Relaxed surfaces of Pt12Ga3Sb (P4/mmm)

Miller indices refer to the conventional cell with roughly a = 4.0 Å, c = 15.9 Å. A slab's termination, or an adsorbate's site, needn't be the most stable one. Unless it was free, the lattice is the bulk crystal's, which may come from another functional.

A (114) slab (15 Ga, 60 Pt and 5 Sb atoms), relaxed in r2SCAN with the first 16 atoms held:
80
Lattice="5.5749 0 0 0 19.3332 0 0 0 23.5667" pbc="T T F"
Pt 1.394 0.726 11.717
Pt 4.181 0.726 11.717
Ga 0 17.61 11.694
Pt 2.787 17.685 11.747
Pt 0 3.236 11.783
Sb 2.787 3.236 11.783
Pt 1.394 5.746 11.849
Pt 4.181 5.746 11.849
Pt 2.787 8.121 11.819
Pt 1.394 10.519 11.807
Pt 4.181 10.519 11.807
Pt 0 12.903 11.783
Ga 2.787 12.903 11.783
Pt 1.394 15.286 11.76
Pt 4.181 15.286 11.76
Ga 0 8.196 11.872
Pt 1.373 3.942 7.14
Pt 4.202 3.942 7.14
Sb 2.787 6.509 7.085
Ga 0 1.531 7.155
Pt 0 6.507 7.162
Pt 2.787 1.571 7.254
Pt 1.389 9.001 7.332
Pt 4.185 9.001 7.332
Pt 2.787 11.331 7.312
Ga 0 11.353 7.285
Pt 1.381 13.733 7.347
Pt 4.194 13.733 7.347
Pt 0 16.12 7.299
Ga 2.787 16.105 7.273
Pt 1.413 18.538 7.287
Pt 4.162 18.538 7.287
Sb 0 4.844 9.287
Pt 1.393 2.362 9.481
Pt 4.182 2.362 9.481
Pt 2.787 4.882 9.511
Ga 2.787 9.714 9.511
Ga 0 14.498 9.5
Pt 1.398 16.896 9.514
Pt 4.177 16.896 9.514
Pt 0 19.3 9.513
Ga 2.787 19.278 9.452
Pt 1.39 7.316 9.581
Pt 4.185 7.316 9.581
Pt 0 9.684 9.603
Pt 1.393 12.085 9.563
Pt 4.182 12.085 9.563
Pt 2.787 14.491 9.564
Pt 2.787 11.315 14.002
Pt 1.393 13.721 14.004
Pt 4.182 13.721 14.004
Pt 0 16.121 13.964
Pt 1.39 18.49 13.985
Pt 4.185 18.49 13.985
Pt 2.787 1.591 14.056
Pt 1.393 4.11 14.085
Pt 4.182 4.11 14.085
Pt 0 6.506 14.054
Ga 2.787 6.527 14.115
Pt 1.398 8.91 14.053
Pt 4.177 8.91 14.053
Ga 0 11.308 14.067
Ga 2.787 16.091 14.056
Sb 0 1.628 14.28
Pt 1.381 12.072 16.22
Pt 4.194 12.072 16.22
Pt 1.389 16.804 16.235
Pt 4.185 16.804 16.235
Pt 2.787 4.902 16.313
Pt 1.413 7.268 16.28
Pt 4.162 7.268 16.28
Pt 0 9.686 16.268
Ga 2.787 9.701 16.294
Ga 0 14.452 16.282
Pt 2.787 14.475 16.254
Pt 1.373 2.531 16.427
Pt 4.202 2.531 16.427
Ga 0 4.942 16.412
Pt 0 19.299 16.405
Sb 2.787 19.296 16.482

A (001) slab (6 Ga, 24 Pt and 2 Sb atoms), relaxed in r2SCAN with the first 12 atoms held:
32
Lattice="5.5749 0 0 0 5.5749 0 0 0 30.0741" pbc="T T F"
Pt 1.394 1.394 13.103
Pt 4.181 1.394 13.103
Pt 1.394 4.181 13.103
Pt 4.181 4.181 13.103
Pt 0 0 15.037
Ga 2.787 0 15.037
Ga 0 2.787 15.037
Pt 2.787 2.787 15.037
Pt 1.394 1.394 16.971
Pt 4.181 1.394 16.971
Pt 1.394 4.181 16.971
Pt 4.181 4.181 16.971
Pt 0 0 7.457
Sb 2.787 0 7.469
Pt 1.396 1.441 9.261
Pt 4.179 1.441 9.261
Pt 1.396 4.134 9.261
Pt 4.179 4.134 9.261
Pt 0 0 11.173
Ga 2.787 0 11.214
Pt 2.787 2.787 11.153
Ga 0 2.787 11.251
Ga 2.787 0 18.824
Pt 0 0 18.921
Ga 0 2.787 18.86
Pt 2.787 2.787 18.901
Pt 1.392 1.347 20.813
Pt 4.183 1.347 20.813
Pt 1.392 4.228 20.813
Pt 4.183 4.228 20.813
Sb 0 2.787 22.605
Pt 2.787 2.787 22.617

A (113) slab (15 Ga, 60 Pt and 5 Sb atoms), relaxed in r2SCAN with the first 28 atoms held:
80
Lattice="5.5749 0 0 2.7874 17.8713 0 0 0 26.2704" pbc="T T F"
Pt 1.394 4.481 11.09
Pt 4.181 4.481 11.09
Ga 5.575 2.049 11.379
Pt 2.787 2.13 11.422
Pt 4.181 17.624 11.74
Pt 6.969 17.624 11.74
Pt 2.787 15.263 12.067
Ga 5.575 15.263 12.067
Pt 4.181 12.902 12.394
Pt 6.969 12.902 12.394
Pt 5.575 10.524 12.712
Ga 2.787 10.605 12.755
Pt 1.394 8.173 13.044
Pt 4.181 8.173 13.044
Pt 2.787 5.675 13.299
Sb 5.575 5.675 13.299
Pt 1.394 3.177 13.553
Pt 4.181 3.177 13.553
Ga 2.787 0.745 13.842
Pt 5.575 0.826 13.885
Pt 4.181 16.319 14.203
Pt 6.969 16.319 14.203
Ga 2.787 13.958 14.53
Pt 5.575 13.958 14.53
Pt 4.181 11.597 14.857
Pt 6.969 11.597 14.857
Pt 2.787 9.22 15.175
Ga 5.575 9.301 15.218
Ga 5.575 17.609 7.37
Pt 2.787 17.619 7.458
Pt 4.184 15.302 7.57
Pt 6.965 15.302 7.57
Ga 2.787 13.002 7.801
Pt 5.575 12.971 7.894
Pt 4.171 10.698 8.139
Pt 6.978 10.698 8.139
Sb 5.575 8.271 8.185
Pt 2.787 8.246 8.284
Pt 1.409 5.787 8.589
Pt 4.166 5.787 8.589
Ga 2.787 3.487 8.877
Pt 5.575 3.467 8.965
Pt 1.434 1.203 9.193
Pt 4.141 1.203 9.193
Ga 2.787 16.517 9.698
Pt 5.575 16.541 9.666
Pt 4.18 14.14 9.988
Pt 6.97 14.14 9.988
Pt 2.787 11.758 10.293
Ga 5.575 11.762 10.254
Pt 4.176 9.408 10.598
Pt 6.974 9.408 10.598
Sb 2.787 6.935 10.652
Pt 5.575 6.983 10.841
Pt 1.389 6.828 15.454
Pt 4.186 6.828 15.454
Pt 5.575 4.298 15.854
Sb 2.787 4.398 15.944
Pt 1.408 1.895 15.972
Pt 4.167 1.895 15.972
Ga 2.787 17.43 16.308
Pt 5.575 17.428 16.341
Pt 4.179 15.035 16.557
Pt 6.97 15.035 16.557
Pt 2.787 12.622 17.003
Pt 4.17 10.215 17.321
Pt 6.98 10.215 17.321
Pt 5.575 7.938 17.547
Ga 2.787 7.92 17.716
Pt 1.417 5.638 17.998
Pt 4.158 5.638 17.998
Ga 5.575 12.085 18.181
Pt 2.787 3.163 18.32
Sb 5.575 3.193 18.448
Pt 1.394 0.743 18.464
Pt 4.181 0.743 18.464
Pt 2.787 16.335 18.632
Ga 5.575 16.324 18.775
Pt 4.197 14.032 18.956
Pt 6.953 14.032 18.956

A (112) slab (12 Ga, 48 Pt and 4 Sb atoms), relaxed in r2SCAN with the first 24 atoms held:
64
Lattice="5.5749 0 0 0 16.7491 0 0 0 24.175" pbc="T T F"
Ga 2.787 1.722 10.412
Pt 0 1.809 10.443
Pt 2.787 10.301 10.484
Ga 0 10.388 10.515
Pt 1.394 16.253 11.107
Pt 4.181 16.253 11.107
Pt 1.394 8.025 11.159
Pt 4.181 8.025 11.159
Pt 0 5.591 11.778
Sb 2.787 5.591 11.778
Ga 0 13.966 11.778
Pt 2.787 13.966 11.778
Pt 1.394 3.158 12.397
Pt 4.181 3.158 12.397
Pt 1.394 11.678 12.449
Pt 4.181 11.678 12.449
Ga 0 0.794 13.041
Pt 2.787 0.881 13.071
Pt 0 9.373 13.113
Ga 2.787 9.46 13.144
Pt 1.394 15.325 13.736
Pt 4.181 15.325 13.736
Pt 1.394 7.097 13.787
Pt 4.181 7.097 13.787
Sb 0 7.187 7.103
Pt 1.416 5.018 7.391
Pt 4.159 5.018 7.391
Pt 1.412 13.273 7.376
Pt 4.163 13.273 7.376
Ga 2.787 15.308 7.822
Ga 0 2.821 7.858
Ga 2.787 11.06 7.909
Pt 2.787 2.722 8.032
Pt 0 11.064 8.055
Pt 1.374 0.486 8.476
Pt 4.201 0.486 8.476
Pt 1.422 8.846 8.531
Pt 4.153 8.846 8.531
Pt 0 14.922 9.119
Pt 2.787 6.58 9.191
Pt 1.365 4.162 9.881
Pt 4.21 4.162 9.881
Pt 1.399 12.642 9.913
Pt 4.176 12.642 9.913
Pt 2.787 4.626 14.396
Sb 0 4.66 14.413
Pt 0 13.039 14.36
Ga 2.787 13.029 14.371
Pt 1.417 2.199 15.15
Pt 4.158 2.199 15.15
Pt 1.363 10.677 15.16
Pt 4.211 10.677 15.16
Pt 0 0.011 15.665
Pt 2.787 8.468 15.726
Ga 2.787 16.692 15.694
Ga 0 8.498 15.795
Pt 1.397 14.505 16.301
Pt 4.178 14.505 16.301
Pt 1.357 6.268 16.428
Pt 4.218 6.268 16.428
Pt 2.787 12.246 16.812
Ga 0 12.302 16.827
Pt 0 3.844 16.902
Sb 2.787 4.007 17.033
